Relaxed structures: Fm-3m LuS(100) on Fm-3m CdF2(111)

5 cells of LuS(100) on 6 of CdF2(111), with [011] along [10-1]; the film is strained by +4.7% and +0.7% in the plane and −0.4% along its normal. The learned potential PET-MAD placed the film on the substrate, for up to three pairs of terminations. DFT then relaxed up to 6 Å on each side of the interface, with the rest of the substrate held and the rest of the film rigid, and the same atoms of each slab alone.

The interface (36 Cd, 72 F, 25 Lu and 25 S atoms), relaxed in r2SCAN+rVV10:
158
Lattice="3.8031 0 0 0 19.7617 0 0 0 44.8" pbc="T T F"
F 0.002 0.004 6.953
F 1.903 3.297 6.953
F 0.002 6.591 6.953
F 1.903 9.885 6.953
F 0.002 13.178 6.953
F 1.903 16.472 6.953
Cd 1.905 1.1 7.731
Cd 0.004 4.394 7.731
Cd 1.905 7.687 7.731
Cd 0.004 10.981 7.731
Cd 1.905 14.275 7.731
Cd 0.004 17.568 7.731
F 0.002 2.197 8.527
F 1.904 5.491 8.527
F 0.002 8.784 8.527
F 1.904 12.078 8.527
F 0.002 15.372 8.527
F 1.904 18.665 8.527
F 1.903 1.099 10.07
F 0.001 4.393 10.07
F 1.903 7.686 10.07
F 0.001 10.98 10.07
F 1.903 14.273 10.07
F 0.001 17.567 10.07
Cd 0.001 2.196 10.833
Cd 1.902 5.489 10.833
Cd 0.001 8.783 10.833
Cd 1.902 12.077 10.833
Cd 0.001 15.37 10.833
Cd 1.902 18.664 10.833
F 0 0 11.616
F 1.901 3.293 11.616
F 0 6.587 11.616
F 1.901 9.88 11.616
F 0 13.174 11.616
F 1.901 16.468 11.616
F 0 2.196 13.155
F 1.902 5.489 13.155
F 0 8.783 13.155
F 1.902 12.077 13.155
F 0 15.37 13.155
F 1.902 18.664 13.155
Cd 0 0 13.931
Cd 1.902 3.294 13.931
Cd 0 6.587 13.931
Cd 1.902 9.881 13.931
Cd 0 13.174 13.931
Cd 1.902 16.468 13.931
F 1.902 1.098 14.707
F 0 4.391 14.707
F 1.902 7.685 14.707
F 0 10.979 14.707
F 1.902 14.272 14.707
F 0 17.566 14.707
F 0 0 16.26
F 1.902 3.294 16.26
F 0 6.587 16.26
F 1.902 9.881 16.26
F 0 13.174 16.26
F 1.902 16.468 16.26
Cd 1.902 1.098 17.036
Cd 0 4.391 17.036
Cd 1.902 7.685 17.036
Cd 0 10.979 17.036
Cd 1.902 14.272 17.036
Cd 0 17.566 17.036
F 0 2.196 17.812
F 1.902 5.489 17.812
F 0 8.783 17.812
F 1.902 12.077 17.812
F 0 15.37 17.812
F 1.902 18.664 17.812
F 1.889 14.269 19.33
F 1.892 1.107 19.367
F 3.791 4.368 19.387
F 1.899 7.69 19.365
F 3.787 11.007 19.402
F 3.795 17.619 19.41
Cd 3.78 2.207 20.143
Cd 1.9 5.486 20.128
Cd 3.791 8.783 20.131
Cd 1.88 12.119 20.119
Cd 3.793 15.372 20.07
Cd 1.895 18.704 20.158
F 0.007 6.575 20.885
F 1.881 9.878 20.919
F 1.889 16.411 20.901
F 3.8 0.098 20.984
F 1.865 3.24 20.989
F 3.768 13.298 20.979
F 1.848 12.156 22.435
F 1.928 5.464 22.507
F 1.909 18.614 22.548
F 3.763 8.729 22.552
F 3.728 2.35 22.796
Cd 1.999 16.427 23.132
Cd 0.022 6.573 23.237
Cd 1.854 9.996 23.167
F 0.085 15.283 23.218
Cd 0.011 0.019 23.336
Cd 1.829 3.358 23.332
Cd 3.736 13.069 23.299
F 3.738 10.976 24.001
F 1.659 1.718 25.008
F 1.682 13.279 24.98
F 1.548 4.896 25.058
F 1.673 8.927 25.088
F 1.534 17.238 25.124
Lu 1.587 1.349 27.004
Lu 1.597 13.196 27.001
Lu 1.589 5.266 27.053
S 3.494 7.214 27.103
Lu 1.59 9.198 27.075
S 3.493 11.212 27.116
S 3.488 15.17 27.108
Lu 1.577 17.175 27.132
S 3.483 19.16 27.085
S 3.489 3.302 27.177
S 1.582 1.334 29.759
Lu 3.484 3.32 29.841
S 1.583 5.291 29.774
Lu 3.486 7.28 29.81
S 1.583 9.231 29.781
Lu 3.484 11.172 29.812
S 1.583 13.198 29.757
Lu 3.483 15.231 29.808
S 1.581 17.158 29.804
Lu 3.482 19.093 29.805
Lu 1.582 1.34 32.453
S 3.483 3.316 32.453
Lu 1.582 5.292 32.453
S 3.483 7.268 32.453
Lu 1.582 9.244 32.453
S 3.483 11.22 32.453
Lu 1.582 13.197 32.453
S 3.483 15.173 32.453
Lu 1.582 17.149 32.453
S 3.483 19.125 32.453
S 1.581 1.343 35.082
Lu 3.483 3.318 35.137
S 1.581 5.295 35.082
Lu 3.483 7.271 35.137
S 1.581 9.248 35.082
Lu 3.483 11.223 35.137
S 1.581 13.2 35.082
Lu 3.483 15.175 35.137
S 1.581 17.152 35.082
Lu 3.483 19.128 35.137
Lu 1.584 1.34 37.633
Lu 1.584 5.292 37.633
Lu 1.584 9.245 37.633
Lu 1.584 13.197 37.633
Lu 1.584 17.149 37.633
S 3.487 3.318 37.918
S 3.487 7.271 37.918
S 3.487 11.223 37.918
S 3.487 15.175 37.918
S 3.487 19.128 37.918

The strained slab of Fm-3m LuS(100) alone (25 Lu and 25 S atoms), relaxed in r2SCAN+rVV10:
50
Lattice="3.8031 0 0 0 19.7617 0 0 0 24" pbc="T T F"
S 3.41 3.428 6.541
S 3.41 7.381 6.541
S 3.41 11.333 6.541
S 3.41 15.285 6.541
S 3.41 19.238 6.541
Lu 1.508 1.452 6.881
Lu 1.508 5.404 6.881
Lu 1.508 9.357 6.881
Lu 1.508 13.309 6.881
Lu 1.508 17.262 6.881
Lu 3.41 3.429 9.3
Lu 3.41 7.382 9.3
Lu 3.41 11.334 9.3
Lu 3.41 15.286 9.3
Lu 3.41 19.239 9.3
S 1.508 1.453 9.403
S 1.508 5.406 9.403
S 1.508 9.358 9.403
S 1.508 13.31 9.403
S 1.508 17.263 9.403
Lu 1.508 1.453 12.001
S 3.41 3.43 12.001
Lu 1.508 5.406 12.001
S 3.41 7.382 12.001
Lu 1.508 9.358 12.001
S 3.41 11.334 12.001
Lu 1.508 13.31 12.001
S 3.41 15.287 12.001
Lu 1.508 17.263 12.001
S 3.41 19.239 12.001
S 1.508 1.457 14.629
S 1.508 5.409 14.629
S 1.508 9.362 14.629
S 1.508 13.314 14.629
S 1.508 17.266 14.629
Lu 3.41 3.432 14.685
Lu 3.41 7.385 14.685
Lu 3.41 11.337 14.685
Lu 3.41 15.289 14.685
Lu 3.41 19.242 14.685
Lu 1.511 1.454 17.181
Lu 1.511 5.406 17.181
Lu 1.511 9.358 17.181
Lu 1.511 13.311 17.181
Lu 1.511 17.263 17.181
S 3.413 3.432 17.466
S 3.413 7.384 17.466
S 3.413 11.337 17.466
S 3.413 15.289 17.466
S 3.413 19.241 17.466
